Relaxed structures from a DFT study of tBuOH adsorbed on α-quartz SiO2(0001) with 9.7 geminal silanols per nm²

They can include metastable forms and reference structures, such as a clean host or a free molecule. Learned potentials proposed many of the starting structures, and made any amorphous part.

A slab (C4H38O85Si35), relaxed in r2SCAN+rVV10 with the first 56 atoms held:
162
Lattice="12.8783 0 0 -6.4392 11.153 0 0 0 30" pbc="T T F"
O 4.898 0.035 5
H 0.004 0.703 5.009
O 0.299 1.628 5
H 8.283 2.296 5.009
O 8.578 3.221 5
H 3.683 3.89 5.009
O 3.978 4.815 5
H -0.916 5.483 5.009
O -0.621 6.408 5
H 7.363 7.076 5.009
O 7.658 8.001 5
H 2.764 8.669 5.009
O 3.058 9.595 5
H -1.836 10.263 5.009
H 6.634 0.006 5.192
H 2.035 1.599 5.192
H 10.314 3.192 5.192
H 5.714 4.786 5.192
H 1.115 6.379 5.192
H -3.485 7.972 5.192
H 4.794 9.565 5.192
O 7.541 0.274 5.441
O 2.942 1.867 5.441
O -1.658 3.46 5.441
O 6.621 5.053 5.441
O 2.022 6.647 5.441
O -2.578 8.24 5.441
O 5.701 9.833 5.441
Si 4.106 0.968 6.098
Si -0.493 2.562 6.098
Si 7.786 4.155 6.098
Si 3.187 5.748 6.098
Si -1.413 7.341 6.098
Si 6.866 8.935 6.098
Si 2.267 10.528 6.098
O 9.677 0.513 6.697
O 5.077 2.107 6.697
O 0.478 3.7 6.697
O 8.757 5.293 6.697
O 4.157 6.887 6.697
O -0.442 8.48 6.697
O -5.042 10.073 6.697
O -0.869 1.538 7.291
O 7.41 3.131 7.291
O 2.81 4.724 7.291
O -1.789 6.317 7.291
O 6.49 7.911 7.291
O 1.891 9.504 7.291
O -2.709 11.097 7.291
Si 10.744 0.739 7.89
Si 6.144 2.333 7.89
Si 1.545 3.926 7.89
Si -3.054 5.519 7.89
Si 5.224 7.113 7.89
Si 0.625 8.706 7.89
Si -3.974 10.299 7.89
O 6.611 0.913 8.486
O 2.025 2.512 8.495
O 10.329 4.096 8.452
O 5.682 5.692 8.497
O 1.104 7.298 8.512
O -3.51 8.874 8.48
O 4.776 10.471 8.479
O 10.049 1.567 9.085
O 5.465 3.165 9.099
O 0.863 4.766 9.089
O 9.149 6.344 9.1
O 4.543 7.946 9.095
O -0.066 9.552 9.09
O -4.636 11.14 9.101
Si 1.76 1.481 9.711
Si 10.011 3.07 9.656
Si 5.408 4.657 9.709
Si 0.828 6.252 9.714
Si -3.777 7.843 9.695
Si 4.503 9.441 9.693
Si -0.096 11.043 9.707
O 8.542 3.325 10.262
O 4.916 0.132 10.425
O 0.294 1.686 10.367
O 3.953 4.842 10.386
O -0.631 6.46 10.378
O 7.642 8.036 10.36
O 3.053 9.643 10.374
O 7.501 0.126 10.811
O 2.891 1.727 10.843
O -1.76 3.279 10.811
O 6.538 4.897 10.842
O -2.634 8.089 10.812
O 5.65 9.683 10.804
O 1.96 6.459 10.853
Si 7.873 4.215 11.432
Si 4.19 1.062 11.539
Si -0.448 2.617 11.46
Si 3.244 5.748 11.524
Si -1.34 7.405 11.484
Si 6.94 8.986 11.466
Si 2.35 10.59 11.481
O 0.577 3.759 11.945
O 8.934 5.316 11.945
O 9.863 0.527 11.985
O -0.265 8.494 11.99
O -4.851 10.067 11.958
O 5.227 2.157 12.108
O 4.32 6.822 12.056
O 7.517 3.301 12.706
O 3.703 0.21 12.825
O -0.862 1.788 12.786
O 2.77 4.885 12.812
O -1.804 6.582 12.795
O 6.474 8.172 12.778
O 1.896 9.765 12.794
Si 10.771 0.88 13.279
Si 6.258 2.492 13.324
Si 1.443 4.084 13.271
Si -3.061 5.673 13.257
Si 5.262 7.239 13.307
Si 0.648 8.859 13.281
Si -3.978 10.434 13.275
O 6.956 1.2 14.009
O -2.321 4.424 13.976
O 6.056 6.042 14.042
O 1.386 7.618 14.006
O -3.24 9.193 14.003
O 5.076 10.776 13.981
H 1.593 1.866 14.063
O 1.936 2.787 14.095
H 6.529 0.336 14.175
H 10.154 3.553 14.162
O 0.559 5.076 14.23
H 5.749 5.11 14.191
H 7.924 6.372 14.245
H 0.964 6.745 14.161
H -3.644 8.317 14.171
H 4.668 9.907 14.171
H -5.907 11.063 14.237
O 1.479 0.153 14.253
H 8.9 1.561 14.297
O 9.853 1.765 14.301
H -0.395 4.875 14.26
O 8.883 6.562 14.259
H 3.383 7.954 14.297
O 4.337 8.146 14.312
H -1.236 9.571 14.274
O -0.281 9.759 14.285
O 5.574 3.501 14.384
H 4.898 3.198 15.08
H 3.031 2.793 15.474
H 2.6 5.214 15.95
O 3.809 2.794 16.067
H 4.354 5.435 16.143
C 3.436 5.127 16.648
H 1.425 3.338 17.165
C 3.556 3.701 17.175
H 3.255 5.824 17.469
H 5.673 3.825 17.566
C 2.269 3.26 17.855
C 4.756 3.554 18.093
H 2.352 2.224 18.188
H 4.845 2.524 18.438
H 2.056 3.89 18.72
H 4.653 4.207 18.96

A slab (C4H38O85Si35), relaxed in r2SCAN+rVV10 with the first 56 atoms held:
162
Lattice="12.8783 0 0 -6.4392 11.153 0 0 0 30" pbc="T T F"
O 4.898 0.035 5
H 0.004 0.703 5.009
O 0.299 1.628 5
H 8.283 2.296 5.009
O 8.578 3.221 5
H 3.683 3.89 5.009
O 3.978 4.815 5
H -0.916 5.483 5.009
O -0.621 6.408 5
H 7.363 7.076 5.009
O 7.658 8.001 5
H 2.764 8.669 5.009
O 3.058 9.595 5
H -1.836 10.263 5.009
H 6.634 0.006 5.192
H 2.035 1.599 5.192
H 10.314 3.192 5.192
H 5.714 4.786 5.192
H 1.115 6.379 5.192
H -3.485 7.972 5.192
H 4.794 9.565 5.192
O 7.541 0.274 5.441
O 2.942 1.867 5.441
O -1.658 3.46 5.441
O 6.621 5.053 5.441
O 2.022 6.647 5.441
O -2.578 8.24 5.441
O 5.701 9.833 5.441
Si 4.106 0.968 6.098
Si -0.493 2.562 6.098
Si 7.786 4.155 6.098
Si 3.187 5.748 6.098
Si -1.413 7.341 6.098
Si 6.866 8.935 6.098
Si 2.267 10.528 6.098
O 9.677 0.513 6.697
O 5.077 2.107 6.697
O 0.478 3.7 6.697
O 8.757 5.293 6.697
O 4.157 6.887 6.697
O -0.442 8.48 6.697
O -5.042 10.073 6.697
O -0.869 1.538 7.291
O 7.41 3.131 7.291
O 2.81 4.724 7.291
O -1.789 6.317 7.291
O 6.49 7.911 7.291
O 1.891 9.504 7.291
O -2.709 11.097 7.291
Si 10.744 0.739 7.89
Si 6.144 2.333 7.89
Si 1.545 3.926 7.89
Si -3.054 5.519 7.89
Si 5.224 7.113 7.89
Si 0.625 8.706 7.89
Si -3.974 10.299 7.89
O 6.611 0.913 8.485
O 2.025 2.512 8.494
O 10.331 4.096 8.451
O 5.682 5.692 8.497
O 1.104 7.299 8.512
O -3.51 8.873 8.479
O 4.775 10.47 8.478
O 10.05 1.567 9.085
O 5.466 3.165 9.099
O 0.863 4.766 9.089
O 9.149 6.344 9.1
O 4.543 7.946 9.095
O -0.065 9.552 9.09
O -4.636 11.14 9.101
Si 1.759 1.481 9.71
Si 10.012 3.071 9.656
Si 5.408 4.657 9.708
Si 0.829 6.252 9.714
Si -3.776 7.843 9.695
Si 4.503 9.441 9.692
Si -0.095 11.043 9.706
O 8.543 3.327 10.26
O 4.916 0.133 10.423
O 0.294 1.685 10.366
O 3.953 4.841 10.386
O -0.629 6.46 10.379
O 7.643 8.037 10.36
O 3.054 9.643 10.375
O 7.501 0.127 10.81
O 2.892 1.727 10.842
O -1.759 3.279 10.811
O 6.538 4.897 10.841
O -2.632 8.091 10.811
O 5.651 9.685 10.801
O 1.961 6.46 10.852
Si 7.874 4.216 11.43
Si 4.191 1.063 11.536
Si -0.447 2.617 11.46
Si 3.245 5.749 11.524
Si -1.338 7.406 11.483
Si 6.942 8.989 11.464
Si 2.351 10.591 11.48
O 0.582 3.757 11.945
O 8.934 5.317 11.944
O 9.863 0.529 11.983
O -0.263 8.494 11.99
O -4.849 10.071 11.955
O 5.228 2.158 12.104
O 4.323 6.823 12.054
O 7.518 3.3 12.704
O 3.705 0.212 12.823
O -0.862 1.789 12.786
O 2.771 4.888 12.813
O -1.805 6.585 12.795
O 6.474 8.177 12.777
O 1.896 9.768 12.794
Si 10.77 0.881 13.278
Si 6.257 2.494 13.321
Si 1.443 4.088 13.273
Si -3.062 5.675 13.256
Si 5.264 7.242 13.305
Si 0.648 8.862 13.281
Si -3.977 10.437 13.273
O 6.952 1.205 14.013
O -2.322 4.426 13.976
O 6.06 6.047 14.041
O 1.388 7.622 14.01
O -3.242 9.195 14.002
O 5.075 10.778 13.981
H 1.598 1.874 14.07
O 1.931 2.797 14.109
O 1.48 0.159 14.249
H 6.527 0.339 14.174
H 10.153 3.555 14.16
O 0.554 5.085 14.221
H 5.755 5.113 14.184
H 7.922 6.376 14.242
H 0.966 6.749 14.161
H -3.646 8.319 14.168
H 4.667 9.909 14.17
H -5.905 11.069 14.234
H 8.899 1.563 14.295
O 9.852 1.767 14.3
H -0.4 4.882 14.253
O 8.882 6.566 14.256
H 3.382 7.954 14.294
O 4.337 8.147 14.31
H -1.237 9.574 14.271
O -0.282 9.762 14.283
O 5.571 3.509 14.375
H 4.895 3.213 15.075
H 3.024 2.832 15.506
H 2.46 5.19 16.012
H 4.213 5.492 16.013
O 3.817 2.835 16.079
C 3.367 5.164 16.62
C 3.608 3.765 17.177
H 1.51 3.279 17.354
H 5.738 4.034 17.387
H 3.241 5.881 17.433
C 2.408 3.281 17.977
C 4.888 3.712 17.991
H 2.58 2.267 18.341
H 5.074 2.695 18.338
H 2.226 3.935 18.831
H 4.814 4.37 18.857

A slab (C4H38O85Si35), relaxed in r2SCAN+rVV10 with the first 56 atoms held:
162
Lattice="12.8783 0 0 -6.4392 11.153 0 0 0 30" pbc="T T F"
O 4.898 0.035 5
H 0.004 0.703 5.009
O 0.299 1.628 5
H 8.283 2.296 5.009
O 8.578 3.221 5
H 3.683 3.89 5.009
O 3.978 4.815 5
H -0.916 5.483 5.009
O -0.621 6.408 5
H 7.363 7.076 5.009
O 7.658 8.001 5
H 2.764 8.669 5.009
O 3.058 9.595 5
H -1.836 10.263 5.009
H 6.634 0.006 5.192
H 2.035 1.599 5.192
H 10.314 3.192 5.192
H 5.714 4.786 5.192
H 1.115 6.379 5.192
H -3.485 7.972 5.192
H 4.794 9.565 5.192
O 7.541 0.274 5.441
O 2.942 1.867 5.441
O -1.658 3.46 5.441
O 6.621 5.053 5.441
O 2.022 6.647 5.441
O -2.578 8.24 5.441
O 5.701 9.833 5.441
Si 4.106 0.968 6.098
Si -0.493 2.562 6.098
Si 7.786 4.155 6.098
Si 3.187 5.748 6.098
Si -1.413 7.341 6.098
Si 6.866 8.935 6.098
Si 2.267 10.528 6.098
O 9.677 0.513 6.697
O 5.077 2.107 6.697
O 0.478 3.7 6.697
O 8.757 5.293 6.697
O 4.157 6.887 6.697
O -0.442 8.48 6.697
O -5.042 10.073 6.697
O -0.869 1.538 7.291
O 7.41 3.131 7.291
O 2.81 4.724 7.291
O -1.789 6.317 7.291
O 6.49 7.911 7.291
O 1.891 9.504 7.291
O -2.709 11.097 7.291
Si 10.744 0.739 7.89
Si 6.144 2.333 7.89
Si 1.545 3.926 7.89
Si -3.054 5.519 7.89
Si 5.224 7.113 7.89
Si 0.625 8.706 7.89
Si -3.974 10.299 7.89
O 6.611 0.913 8.486
O 2.026 2.512 8.495
O 10.324 4.095 8.455
O 5.684 5.692 8.495
O 1.104 7.299 8.512
O -3.508 8.875 8.482
O 4.775 10.47 8.478
O 10.05 1.567 9.086
O 5.465 3.165 9.099
O 0.863 4.766 9.089
O 9.149 6.344 9.099
O 4.542 7.945 9.094
O -0.065 9.553 9.09
O -4.637 11.141 9.101
Si 1.759 1.481 9.71
Si 10.009 3.069 9.66
Si 5.409 4.657 9.707
Si 0.828 6.252 9.714
Si -3.778 7.842 9.694
Si 4.5 9.44 9.69
Si -0.095 11.044 9.708
O 8.541 3.318 10.273
O 4.918 0.136 10.43
O 0.295 1.689 10.368
O 3.953 4.845 10.382
O -0.632 6.46 10.377
O 7.638 8.033 10.353
O 3.05 9.642 10.371
O 7.502 0.128 10.812
O 2.89 1.725 10.844
O -1.76 3.28 10.812
O 6.539 4.896 10.84
O -2.637 8.087 10.815
O 5.646 9.681 10.802
O 1.96 6.46 10.853
Si 7.869 4.213 11.438
Si 4.187 1.062 11.542
Si -0.446 2.622 11.462
Si 3.246 5.749 11.522
Si -1.342 7.401 11.484
Si 6.937 8.982 11.459
Si 2.35 10.589 11.48
O 0.577 3.764 11.95
O 8.933 5.312 11.949
O -4.852 10.064 11.946
O 9.867 0.522 11.984
O -0.268 8.492 11.991
O 5.215 2.16 12.12
O 4.322 6.824 12.054
O 7.504 3.306 12.715
O 3.699 0.202 12.823
O -0.86 1.788 12.786
O 2.777 4.884 12.809
O -1.804 6.578 12.796
O 6.477 8.169 12.775
O 1.894 9.764 12.792
Si 10.775 0.877 13.278
Si 6.249 2.493 13.335
Si 1.452 4.083 13.274
Si -3.061 5.669 13.26
Si 5.263 7.24 13.307
Si 0.649 8.854 13.279
Si -3.981 10.421 13.265
O 6.953 1.195 14.006
H 1.585 1.863 14.034
O -2.324 4.42 13.981
O 6.058 6.045 14.041
O 1.389 7.615 14.004
O -3.241 9.182 13.995
O 5.084 10.775 13.98
H 6.533 0.322 14.145
O 1.952 2.771 14.072
H 10.15 3.55 14.166
O 0.574 5.071 14.239
H 5.74 5.125 14.223
H 0.975 6.74 14.169
H -3.644 8.305 14.163
H 4.677 9.904 14.166
H -5.915 11.043 14.227
O 1.472 0.13 14.252
H 8.9 1.554 14.29
O 9.854 1.758 14.301
H -0.378 4.869 14.278
H 7.925 6.371 14.251
O 8.884 6.563 14.26
H 3.386 7.961 14.297
O 4.34 8.157 14.303
H -1.233 9.569 14.27
O -0.279 9.757 14.283
O 5.574 3.491 14.411
H 4.897 3.216 15.11
H 3.003 2.814 15.508
H 3.794 0.333 15.738
O 3.745 2.988 16.12
H 5.412 0.891 16.217
C 4.398 0.699 16.571
H 1.749 1.323 16.816
C 3.784 1.967 17.151
H -1.995 11.062 17.323
C 2.361 1.72 17.629
H 5.648 2.776 17.869
H 1.915 2.649 17.985
C 4.654 2.541 18.255
H 2.351 0.993 18.442
H 4.212 3.456 18.65
H 4.761 1.822 19.068

A slab (C4H38O85Si35), relaxed in r2SCAN+rVV10 with the first 56 atoms held:
162
Lattice="12.8783 0 0 -6.4392 11.153 0 0 0 30" pbc="T T F"
O 4.898 0.035 5
H 0.004 0.703 5.009
O 0.299 1.628 5
H 8.283 2.296 5.009
O 8.578 3.221 5
H 3.683 3.89 5.009
O 3.978 4.815 5
H -0.916 5.483 5.009
O -0.621 6.408 5
H 7.363 7.076 5.009
O 7.658 8.001 5
H 2.764 8.669 5.009
O 3.058 9.595 5
H -1.836 10.263 5.009
H 6.634 0.006 5.192
H 2.035 1.599 5.192
H 10.314 3.192 5.192
H 5.714 4.786 5.192
H 1.115 6.379 5.192
H -3.485 7.972 5.192
H 4.794 9.565 5.192
O 7.541 0.274 5.441
O 2.942 1.867 5.441
O -1.658 3.46 5.441
O 6.621 5.053 5.441
O 2.022 6.647 5.441
O -2.578 8.24 5.441
O 5.701 9.833 5.441
Si 4.106 0.968 6.098
Si -0.493 2.562 6.098
Si 7.786 4.155 6.098
Si 3.187 5.748 6.098
Si -1.413 7.341 6.098
Si 6.866 8.935 6.098
Si 2.267 10.528 6.098
O 9.677 0.513 6.697
O 5.077 2.107 6.697
O 0.478 3.7 6.697
O 8.757 5.293 6.697
O 4.157 6.887 6.697
O -0.442 8.48 6.697
O -5.042 10.073 6.697
O -0.869 1.538 7.291
O 7.41 3.131 7.291
O 2.81 4.724 7.291
O -1.789 6.317 7.291
O 6.49 7.911 7.291
O 1.891 9.504 7.291
O -2.709 11.097 7.291
Si 10.744 0.739 7.89
Si 6.144 2.333 7.89
Si 1.545 3.926 7.89
Si -3.054 5.519 7.89
Si 5.224 7.113 7.89
Si 0.625 8.706 7.89
Si -3.974 10.299 7.89
O 6.611 0.913 8.485
O 2.025 2.512 8.494
O 10.33 4.096 8.451
O 5.682 5.692 8.497
O 1.104 7.299 8.512
O -3.51 8.874 8.48
O 4.776 10.471 8.479
O 10.05 1.567 9.085
O 5.465 3.165 9.099
O 0.863 4.766 9.089
O 9.149 6.344 9.1
O 4.543 7.946 9.095
O -0.065 9.552 9.09
O -4.636 11.14 9.102
Si 1.76 1.481 9.71
Si 10.013 3.071 9.656
Si 5.408 4.656 9.709
Si 0.829 6.252 9.715
Si -3.776 7.843 9.695
Si 4.503 9.441 9.693
Si -0.096 11.043 9.707
O 8.544 3.327 10.261
O 4.915 0.131 10.424
O 0.295 1.685 10.367
O 3.954 4.84 10.387
O -0.63 6.46 10.38
O 7.643 8.037 10.36
O 3.054 9.644 10.375
O 7.501 0.127 10.81
O 2.892 1.727 10.842
O -1.758 3.28 10.81
O 6.539 4.897 10.841
O -2.633 8.09 10.811
O 5.65 9.683 10.804
O 1.961 6.458 10.854
Si 7.875 4.216 11.431
Si 4.191 1.062 11.537
Si -0.447 2.617 11.461
Si 3.245 5.747 11.525
Si -1.339 7.406 11.484
Si 6.941 8.986 11.466
Si 2.35 10.592 11.481
O 0.581 3.757 11.948
O 8.934 5.319 11.944
O 9.863 0.529 11.984
O -0.264 8.495 11.991
O -4.851 10.068 11.958
O 5.23 2.156 12.103
O 4.321 6.821 12.057
O 7.519 3.301 12.705
O 3.704 0.212 12.824
O -0.863 1.789 12.786
O 2.771 4.885 12.814
O -1.805 6.585 12.796
O 6.475 8.172 12.778
O 1.896 9.768 12.795
Si 10.77 0.881 13.279
Si 6.259 2.493 13.321
Si 1.442 4.088 13.275
Si -3.062 5.675 13.258
Si 5.261 7.24 13.308
Si 0.648 8.862 13.281
Si -3.978 10.436 13.274
O 6.955 1.204 14.01
O -2.322 4.426 13.976
O 6.053 6.045 14.048
O 1.388 7.622 14.009
O -3.241 9.196 14.005
O 5.076 10.778 13.981
H 1.594 1.871 14.068
O 1.925 2.796 14.113
H 6.528 0.339 14.175
H 10.153 3.555 14.161
O 0.555 5.087 14.224
H 5.749 5.11 14.189
H 7.922 6.374 14.247
H 0.966 6.749 14.161
H -3.645 8.32 14.171
H 4.668 9.908 14.17
H -5.906 11.068 14.236
O 1.479 0.158 14.251
H 8.899 1.562 14.296
O 9.853 1.766 14.301
H -0.398 4.884 14.257
O 8.882 6.565 14.259
H 3.381 7.959 14.293
O 4.336 8.15 14.31
H -1.236 9.574 14.274
O -0.282 9.762 14.284
O 5.57 3.505 14.376
H 4.894 3.198 15.071
H 3.027 2.797 15.494
H 2.496 5.161 16.017
O 3.82 2.793 16.067
H 4.251 5.448 16.061
C 3.39 5.117 16.644
C 3.607 3.705 17.179
H 1.5 3.249 17.324
H 5.738 3.938 17.421
H 3.251 5.819 17.468
C 2.392 3.22 17.955
C 4.875 3.622 18.01
H 2.543 2.196 18.295
H 5.04 2.599 18.348
H 2.212 3.856 18.823
H 4.799 4.271 18.883

A slab (C4H38O85Si35), relaxed in r2SCAN+rVV10 with the first 56 atoms held:
162
Lattice="12.8783 0 0 -6.4392 11.153 0 0 0 30" pbc="T T F"
O 4.898 0.035 5
H 0.004 0.703 5.009
O 0.299 1.628 5
H 8.283 2.296 5.009
O 8.578 3.221 5
H 3.683 3.89 5.009
O 3.978 4.815 5
H -0.916 5.483 5.009
O -0.621 6.408 5
H 7.363 7.076 5.009
O 7.658 8.001 5
H 2.764 8.669 5.009
O 3.058 9.595 5
H -1.836 10.263 5.009
H 6.634 0.006 5.192
H 2.035 1.599 5.192
H 10.314 3.192 5.192
H 5.714 4.786 5.192
H 1.115 6.379 5.192
H -3.485 7.972 5.192
H 4.794 9.565 5.192
O 7.541 0.274 5.441
O 2.942 1.867 5.441
O -1.658 3.46 5.441
O 6.621 5.053 5.441
O 2.022 6.647 5.441
O -2.578 8.24 5.441
O 5.701 9.833 5.441
Si 4.106 0.968 6.098
Si -0.493 2.562 6.098
Si 7.786 4.155 6.098
Si 3.187 5.748 6.098
Si -1.413 7.341 6.098
Si 6.866 8.935 6.098
Si 2.267 10.528 6.098
O 9.677 0.513 6.697
O 5.077 2.107 6.697
O 0.478 3.7 6.697
O 8.757 5.293 6.697
O 4.157 6.887 6.697
O -0.442 8.48 6.697
O -5.042 10.073 6.697
O -0.869 1.538 7.291
O 7.41 3.131 7.291
O 2.81 4.724 7.291
O -1.789 6.317 7.291
O 6.49 7.911 7.291
O 1.891 9.504 7.291
O -2.709 11.097 7.291
Si 10.744 0.739 7.89
Si 6.144 2.333 7.89
Si 1.545 3.926 7.89
Si -3.054 5.519 7.89
Si 5.224 7.113 7.89
Si 0.625 8.706 7.89
Si -3.974 10.299 7.89
O 6.618 0.913 8.485
O 2.017 2.511 8.498
O 10.304 4.099 8.48
O 5.702 5.692 8.478
O 1.101 7.29 8.489
O -3.491 8.883 8.487
O 4.768 10.466 8.479
O 10.067 1.571 9.095
O 5.469 3.166 9.097
O 0.859 4.769 9.091
O 9.157 6.357 9.1
O 4.53 7.939 9.091
O -0.053 9.543 9.097
O -4.658 11.135 9.091
Si 1.739 1.471 9.704
Si 10.025 3.067 9.69
Si 5.427 4.662 9.691
Si 0.833 6.262 9.707
Si -3.758 7.853 9.704
Si 4.477 9.435 9.687
Si -0.094 11.037 9.701
O 8.564 3.278 10.343
O 4.891 0.101 10.37
O 0.28 1.676 10.369
O 3.975 4.862 10.362
O -0.601 6.502 10.409
O 7.657 8.065 10.36
O 3.025 9.644 10.358
O 7.479 0.124 10.828
O 2.873 1.697 10.836
O -1.723 3.299 10.823
O 6.567 4.906 10.813
O 1.987 6.484 10.817
O -2.625 8.096 10.832
O 5.614 9.662 10.812
Si 4.176 1.014 11.495
Si -0.427 2.61 11.484
Si 7.87 4.217 11.459
Si 3.277 5.794 11.485
Si -1.327 7.431 11.524
Si 6.929 9.004 11.456
Si 2.331 10.575 11.489
O -4.918 10.144 11.94
O 9.852 0.512 11.987
O 5.223 2.121 12.023
O 0.647 3.701 11.989
O 8.945 5.299 11.971
O 4.362 6.87 11.995
O -0.286 8.534 12.074
O 3.726 0.146 12.787
O -0.872 1.778 12.797
O 7.423 3.369 12.761
O 2.838 4.926 12.778
O -1.789 6.561 12.805
O 6.515 8.172 12.78
O 1.897 9.748 12.8
Si -3.984 10.397 13.237
Si 10.759 0.866 13.282
Si 6.156 2.521 13.287
Si 1.581 4.035 13.268
Si -3.029 5.642 13.277
Si 5.275 7.26 13.276
Si 0.729 8.753 13.331
O 1.603 7.456 13.784
O -3.334 9.107 13.923
O 2.321 2.772 13.966
O -2.278 4.386 13.97
O 6.032 6.024 14.001
O 5.066 10.776 14.002
O 6.848 1.286 14.075
H 1.894 1.904 14.12
H 1.169 6.652 14.128
H -3.742 8.24 14.11
H 4.273 3.284 14.213
H 10.185 3.524 14.168
H 5.615 5.157 14.184
H 3.384 7.936 14.223
H 4.661 9.901 14.175
O 1.59 0.175 14.287
H 8.882 1.567 14.297
O 9.835 1.761 14.296
O 5.23 3.448 14.275
H -0.276 4.769 14.283
O 0.686 4.915 14.315
H 7.941 6.294 14.259
O 8.896 6.49 14.299
O 4.338 8.145 14.28
H -5.805 11.14 14.318
O -0.044 9.289 14.634
H -0.867 9.797 14.603
H 6.242 0.82 14.691
H 3.961 0.595 15.145
O 4.797 0.281 15.508
H -2.17 9.272 16.943
H -3.621 10.284 16.888
C 4.672 0.238 16.964
H 3.035 1.652 16.999
H 4.644 2.393 17.103
H 0.116 10.349 17.059
H 6.693 0.96 17.199
C -2.624 10.188 17.325
C 4.039 1.543 17.421
C 6.093 0.091 17.477
H -2.729 10.104 18.408
H 3.948 1.565 18.508
H 6.091 0.009 18.564
